Relaxed structures: Pnma NaMgF3(001) on R3c BiFeO3(11-20)

1 cell of NaMgF3(001) on 1 of BiFeO3(11-20), with [100] along [1-10-1]; the film is strained by +4.4% and +2.6% in the plane and −2.6% along its normal. The learned potential PET-MAD placed the film on the substrate, for up to three pairs of terminations. DFT then relaxed up to 6 Å on each side of the interface, with the rest of the substrate held and the rest of the film rigid, and the same atoms of each slab alone.

The interface (14 Bi, 42 F, 14 Fe, 14 Mg, 14 Na and 42 O atoms), relaxed in r2SCAN+rVV10:
140
Lattice="5.5861 0 0 0.056 7.88 0 0 0 50.4" pbc="T T F"
O 1.236 6.651 6.658
O 1.953 2.045 7.014
Bi 2.511 0.028 7.658
O 0.556 4.12 7.661
Bi 2.807 3.88 7.912
Fe 0.474 5.918 8.15
Fe 0.45 2.299 8.274
O 0.591 0.458 8.585
O 2.131 5.901 9.157
O 4.46 2.699 9.254
O 1.821 2.822 9.581
O 4.902 6.094 9.595
O 3.373 0.312 10.419
Fe 3.128 6.19 10.742
Bi 0.006 0.077 10.8
Fe 3.163 2.195 10.781
Bi 5.613 4.102 10.881
O 3.432 4.306 11.198
O 4.884 2.174 11.903
O 1.757 6.551 12.065
O 4.549 6.59 12.265
O 2.11 2.106 12.412
O 0.609 4.245 13.152
Bi 2.832 0.027 13.536
Fe 0.333 2.194 13.536
Bi 2.86 3.967 13.536
Fe 0.361 6.134 13.536
O 0.581 0.304 13.92
O 2.138 6.046 14.66
O 4.521 2.65 14.807
O 1.728 2.65 15.044
O 4.931 6.046 15.191
O 3.374 0.304 15.931
Bi 0.039 0.027 16.315
Fe 3.126 2.194 16.315
Bi 0.067 3.967 16.315
Fe 3.154 6.134 16.315
O 3.402 4.245 16.699
O 4.903 2.106 17.439
O 1.756 6.59 17.586
O 4.549 6.59 17.823
O 2.11 2.106 17.97
O 0.609 4.245 18.71
Bi 2.832 0.027 19.094
Fe 0.333 2.194 19.094
Bi 2.86 3.967 19.094
Fe 0.361 6.134 19.094
O 0.581 0.304 19.478
O 2.138 6.046 20.218
O 4.525 2.602 20.365
O 1.726 2.644 20.562
O 4.946 6.065 20.753
O 3.387 0.292 21.475
Bi 0.026 0.061 21.832
Fe 3.108 2.19 21.843
Fe 3.18 6.12 21.83
Bi 0.046 3.932 21.886
O 3.38 4.238 22.171
O 4.842 2.132 23.06
O 1.762 6.626 23.083
O 2.004 1.996 23.372
O 4.548 6.573 23.379
O 0.642 4.261 24.193
Bi 2.797 0.018 24.55
Fe 0.439 2.12 24.629
Bi 2.805 4.028 24.631
Fe 0.401 6.176 24.6
O 0.59 0.247 25.038
O 2.18 5.964 25.633
O 1.809 2.661 25.944
F 4.611 2.484 26.102
F 4.877 5.864 26.272
F 3.302 0.219 27.033
Na 0.441 4.098 27.245
Na 0.099 0.204 27.38
Mg 3.076 2.199 27.4
Mg 3.167 6.112 27.387
F 3.132 4.175 27.808
F 1.509 6.478 28.388
F 1.512 1.722 28.479
F 4.323 1.85 28.884
F 4.321 6.467 28.936
F 0.224 4.134 29.494
Na 2.836 0.207 29.841
Mg 0.355 2.161 29.982
Mg 0.386 6.108 29.963
Na 3.489 4.151 30.069
F 0.481 0.19 30.444
F 2.014 2.565 30.991
F 2.045 5.728 30.975
F 4.794 2.557 31.525
F 4.825 5.71 31.526
F 3.299 0.199 32.092
Na 0.683 4.136 32.454
Mg 3.142 2.17 32.554
Mg 3.169 6.11 32.554
Na 0.013 0.201 32.654
F 2.984 4.14 33.015
F 1.479 1.781 33.558
F 1.508 6.499 33.557
F 4.272 1.781 34.114
F 4.302 6.499 34.116
F 0.19 4.14 34.657
Na 2.807 0.201 35.018
Mg 0.349 2.17 35.118
Mg 0.376 6.11 35.12
Na 3.476 4.137 35.219
F 0.508 0.2 35.58
F 2.011 2.558 36.122
F 2.038 5.72 36.121
F 4.804 2.556 36.679
F 4.831 5.723 36.682
F 3.299 0.199 37.222
Na 0.683 4.136 37.583
Mg 3.142 2.17 37.683
Mg 3.169 6.11 37.683
Na 0.013 0.201 37.784
F 2.984 4.14 38.145
F 1.479 1.781 38.687
F 1.508 6.499 38.686
F 4.295 1.8 39.266
F 4.324 6.48 39.269
F 0.201 4.137 39.867
Na 2.846 0.204 40.162
Mg 0.376 2.161 40.292
Na 3.502 4.132 40.332
Mg 0.402 6.114 40.292
F 0.549 0.198 40.741
F 2.136 2.46 41.132
F 2.162 5.811 41.128
F 4.908 2.442 41.963
F 4.933 5.824 41.961
F 3.451 0.196 42.66
Mg 3.114 2.194 42.753
Mg 3.141 6.083 42.75
Na 0.418 0.213 43.029
Na 0.71 4.146 43.112
F 3.205 4.138 43.138
F 1.525 2.029 43.766
F 1.557 6.276 43.763

The strained slab of Pnma NaMgF3(001) alone (42 F, 14 Mg and 14 Na atoms), relaxed in r2SCAN+rVV10:
70
Lattice="5.5861 0 0 0.056 7.88 0 0 0 30.72" pbc="T T F"
F 4.761 2.315 6.723
F 4.787 5.943 6.727
F 3.091 0.2 7.358
Na 5.574 0.191 7.355
Na 0.295 4.124 7.454
Mg 3.171 2.147 7.724
Mg 3.199 6.132 7.727
F 2.836 4.141 7.834
F 1.38 1.895 8.52
F 1.41 6.396 8.52
F 4.143 1.889 9.358
F 4.173 6.399 9.359
F 0.14 4.141 9.741
Na 2.781 0.207 10.138
Mg 0.325 2.178 10.189
Mg 0.353 6.104 10.189
Na 3.445 4.136 10.314
F 0.503 0.201 10.608
F 1.999 2.544 11.204
F 2.025 5.733 11.202
F 4.828 2.549 11.814
F 4.855 5.73 11.815
F 3.298 0.199 12.329
Na 0.682 4.136 12.69
Mg 3.141 2.17 12.79
Mg 3.168 6.109 12.79
Na 0.012 0.201 12.891
F 2.983 4.139 13.252
F 1.478 1.781 13.794
F 1.507 6.499 13.793
F 4.271 1.781 14.35
F 4.301 6.498 14.353
F 0.189 4.14 14.894
Na 2.806 0.201 15.254
Mg 0.348 2.169 15.355
Mg 0.375 6.11 15.356
Na 3.475 4.136 15.455
F 0.507 0.199 15.816
F 2.01 2.558 16.359
F 2.037 5.72 16.357
F 4.803 2.556 16.916
F 4.83 5.722 16.918
F 3.298 0.199 17.458
Na 0.682 4.136 17.819
Mg 3.141 2.17 17.92
Mg 3.168 6.109 17.919
Na 0.012 0.201 18.02
F 2.983 4.139 18.381
F 1.478 1.781 18.923
F 1.507 6.499 18.922
F 4.295 1.8 19.502
F 4.323 6.479 19.505
F 0.2 4.137 20.103
Na 2.845 0.203 20.398
Mg 0.375 2.161 20.528
Mg 0.401 6.114 20.528
Na 3.501 4.132 20.568
F 0.548 0.198 20.977
F 2.135 2.459 21.369
F 2.16 5.811 21.364
F 4.907 2.441 22.199
F 4.932 5.823 22.197
F 3.45 0.196 22.896
Mg 3.113 2.194 22.989
Mg 3.139 6.083 22.986
Na 0.417 0.213 23.266
Na 0.709 4.146 23.348
F 3.204 4.138 23.374
F 1.524 2.028 24.002
F 1.556 6.275 23.999

The interface (14 Bi, 42 F, 14 Fe, 14 Mg, 14 Na and 42 O atoms), relaxed in r2SCAN+rVV10:
140
Lattice="5.5861 0 0 0.056 7.88 0 0 0 50.4" pbc="T T F"
O 1.522 2.334 6.757
O 3.666 6.381 6.916
O 0.535 4.787 7.232
Bi 2.455 4.112 7.604
Fe 5.257 6.23 7.818
Bi 2.62 0.006 8.046
O 0.269 0.144 8.037
Fe 0.297 2.053 8.044
O 4.515 2.692 9.082
O 2.014 6.145 9.181
O 1.663 2.656 9.407
O 4.798 6.052 9.646
O 3.372 0.372 10.283
Fe 3.112 2.246 10.634
Bi 0.065 3.957 10.662
Fe 3.115 6.069 10.689
Bi 0.062 7.845 10.701
O 3.373 4.194 11.051
O 4.91 2.113 11.782
O 1.757 6.564 11.984
O 4.549 6.59 12.165
O 2.11 2.106 12.312
O 0.609 4.245 13.052
Bi 2.832 0.027 13.436
Fe 0.333 2.194 13.436
Bi 2.86 3.967 13.436
Fe 0.361 6.134 13.436
O 0.581 0.304 13.82
O 2.138 6.046 14.561
O 4.521 2.65 14.707
O 1.728 2.65 14.944
O 4.931 6.046 15.091
O 3.374 0.304 15.831
Bi 0.039 0.027 16.215
Fe 3.126 2.194 16.215
Bi 0.067 3.967 16.215
Fe 3.154 6.134 16.215
O 3.402 4.245 16.599
O 4.903 2.106 17.34
O 1.756 6.59 17.486
O 4.549 6.59 17.723
O 2.11 2.106 17.87
O 0.609 4.245 18.611
Bi 2.832 0.027 18.994
Fe 0.333 2.194 18.994
Bi 2.86 3.967 18.994
Fe 0.361 6.134 18.994
O 0.581 0.304 19.378
O 2.138 6.046 20.119
O 4.501 2.663 20.237
O 1.723 2.651 20.497
O 4.914 6.04 20.623
O 3.367 0.295 21.382
Bi 0.075 3.957 21.742
Bi 0.033 0.017 21.772
Fe 3.118 2.173 21.76
Fe 3.179 6.137 21.751
O 3.407 4.234 22.17
O 4.898 2.09 22.787
O 1.763 6.561 23.017
O 4.569 6.577 23.233
O 2.097 2.132 23.435
O 0.52 4.196 24.145
Bi 2.87 3.98 24.441
Bi 2.718 0.027 24.535
Fe 0.154 2.202 24.52
Fe 0.392 6.116 24.495
O 0.566 0.355 24.86
O 4.228 2.556 25.579
O 1.957 6.074 25.68
F 4.665 5.904 25.977
F 1.565 2.7 26.168
F 2.963 0.32 26.974
Na 0.035 4.087 27.131
Na 0.459 0.145 27.241
Mg 3.186 2.276 27.288
Mg 3.159 6.163 27.286
F 3.305 4.234 27.722
F 4.858 1.888 28.255
F 4.68 6.642 28.431
F 1.879 6.522 28.719
F 2.037 1.964 28.861
F 0.474 4.214 29.378
Na 3.368 0.275 29.74
Mg 0.342 2.239 29.861
Mg 0.318 6.177 29.874
Na 2.797 4.181 29.964
F 0.176 0.279 30.336
F 4.25 2.603 30.868
F 4.273 5.758 30.906
F 1.46 2.638 31.437
F 1.497 5.79 31.404
F 2.93 0.261 31.991
Na 5.603 4.204 32.353
Mg 3.116 2.23 32.453
Mg 3.144 6.17 32.453
Na 0.63 0.258 32.553
F 3.302 4.2 32.914
F 4.777 1.841 33.456
F 4.807 6.559 33.457
F 1.983 1.841 34.015
F 2.013 6.559 34.013
F 0.509 4.2 34.556
Na 3.423 0.259 34.917
Mg 0.323 2.23 35.019
Mg 0.35 6.17 35.017
Na 2.809 4.203 35.118
F 0.135 0.26 35.479
F 4.248 2.62 36.02
F 4.274 5.781 36.021
F 1.454 2.617 36.581
F 1.481 5.784 36.578
F 2.93 0.261 37.121
Na 5.603 4.204 37.482
Mg 3.116 2.23 37.582
Mg 3.144 6.17 37.582
Na 0.63 0.258 37.683
F 3.302 4.2 38.044
F 4.777 1.841 38.585
F 4.807 6.559 38.586
F 1.961 1.86 39.167
F 1.99 6.54 39.165
F 0.498 4.202 39.766
Na 3.384 0.256 40.061
Mg 0.297 2.226 40.191
Na 2.783 4.208 40.231
Mg 0.323 6.179 40.191
F 0.095 0.262 40.64
F 4.124 2.529 41.027
F 4.15 5.88 41.032
F 1.352 2.516 41.86
F 1.377 5.898 41.862
F 2.778 0.264 42.559
Mg 3.145 2.257 42.649
Mg 3.171 6.146 42.652
Na 0.225 0.247 42.928
F 3.08 4.202 43.036
Na 5.575 4.194 43.011
F 4.728 2.064 43.662
F 4.76 6.311 43.664

The interface (14 Bi, 42 F, 14 Fe, 14 Mg, 14 Na and 42 O atoms), relaxed in r2SCAN+rVV10:
140
Lattice="5.5861 0 0 0.056 7.88 0 0 0 50.4" pbc="T T F"
O 4.912 6.392 6.724
O 4.063 2.025 6.894
O 0.681 3.94 7.368
Bi 3.659 0.005 7.608
Bi 2.898 3.822 7.84
Fe 0.043 2.312 8.036
Fe 0.363 5.732 8.04
O 0.051 0.487 8.38
O 2.006 5.811 8.971
O 1.801 2.571 9.256
O 4.423 2.894 9.371
O 4.821 5.988 9.585
O 3.378 0.286 10.266
Fe 3.048 6.154 10.598
Bi 5.575 0.065 10.707
Fe 3.067 2.179 10.664
Bi 5.564 4.093 10.84
O 3.353 4.306 11.166
O 4.871 2.115 11.848
O 1.758 6.572 11.965
O 4.549 6.59 12.192
O 2.11 2.106 12.339
O 0.609 4.245 13.079
Bi 2.832 0.027 13.463
Fe 0.333 2.194 13.463
Bi 2.86 3.967 13.463
Fe 0.361 6.134 13.463
O 0.581 0.304 13.847
O 2.138 6.046 14.587
O 4.521 2.65 14.734
O 1.728 2.65 14.971
O 4.931 6.046 15.118
O 3.374 0.304 15.858
Bi 0.039 0.027 16.242
Fe 3.126 2.194 16.242
Bi 0.067 3.967 16.242
Fe 3.154 6.134 16.242
O 3.402 4.245 16.626
O 4.903 2.106 17.366
O 1.756 6.59 17.513
O 4.549 6.59 17.75
O 2.11 2.106 17.897
O 0.609 4.245 18.637
Bi 2.832 0.027 19.021
Fe 0.333 2.194 19.021
Bi 2.86 3.967 19.021
Fe 0.361 6.134 19.021
O 0.581 0.304 19.405
O 2.138 6.046 20.145
O 4.525 2.645 20.283
O 1.75 2.639 20.505
O 4.918 6.007 20.647
O 3.38 0.296 21.378
Bi 0.024 0.08 21.755
Fe 3.111 2.209 21.795
Bi 0.072 3.998 21.767
Fe 3.157 6.133 21.794
O 3.457 4.231 22.184
O 4.871 1.998 22.863
O 1.838 6.494 23.223
O 4.575 6.682 23.19
O 2.025 1.981 23.398
O 0.098 4.222 24.113
Bi 2.802 0.196 24.439
Fe 0.297 2.161 24.538
Bi 3.453 4.18 24.627
Fe 0.256 6.22 24.576
O 0.633 0.267 24.992
O 4.333 2.487 25.653
O 4.384 5.825 25.759
F 1.64 5.801 26.134
F 1.595 2.639 26.158
F 2.929 0.248 26.962
Na 0.201 4.206 27.15
Mg 3.208 2.224 27.314
Mg 3.234 6.143 27.346
Na 0.588 0.237 27.357
F 3.335 4.177 27.762
F 4.827 1.805 28.348
F 4.839 6.589 28.386
F 2.026 1.884 28.854
F 2.037 6.49 28.855
F 0.539 4.188 29.411
Na 3.457 0.255 29.78
Mg 0.378 2.219 29.897
Mg 0.401 6.155 29.911
Na 2.857 4.176 29.998
F 0.225 0.249 30.374
F 4.304 2.597 30.911
F 4.33 5.758 30.921
F 1.521 2.612 31.458
F 1.545 5.758 31.463
F 2.988 0.242 32.025
Na 0.075 4.186 32.386
Mg 3.175 2.212 32.487
Mg 3.202 6.152 32.487
Na 0.689 0.24 32.587
F 3.36 4.182 32.948
F 4.835 1.823 33.49
F 4.865 6.541 33.49
F 2.042 1.823 34.049
F 2.072 6.541 34.047
F 0.568 4.182 34.59
Na 3.481 0.241 34.951
Mg 0.381 2.212 35.053
Mg 0.408 6.152 35.051
Na 2.868 4.185 35.152
F 0.194 0.242 35.513
F 4.306 2.602 36.053
F 4.332 5.763 36.055
F 1.513 2.599 36.614
F 1.54 5.766 36.612
F 2.988 0.242 37.154
Na 0.075 4.186 37.516
Mg 3.175 2.212 37.616
Mg 3.202 6.152 37.616
Na 0.689 0.24 37.716
F 3.36 4.182 38.077
F 4.835 1.823 38.619
F 4.865 6.541 38.62
F 2.019 1.842 39.201
F 2.048 6.522 39.199
F 0.556 4.184 39.8
Na 3.442 0.238 40.095
Mg 0.355 2.208 40.225
Mg 0.382 6.161 40.225
Na 2.841 4.19 40.265
F 0.153 0.244 40.674
F 4.182 2.511 41.06
F 4.208 5.862 41.065
F 1.411 2.498 41.894
F 1.436 5.88 41.895
F 2.837 0.246 42.593
Mg 3.203 2.239 42.683
Mg 3.23 6.128 42.686
Na 0.283 0.229 42.962
Na 0.047 4.176 43.045
F 3.139 4.184 43.07
F 4.786 2.046 43.696
F 4.818 6.293 43.698
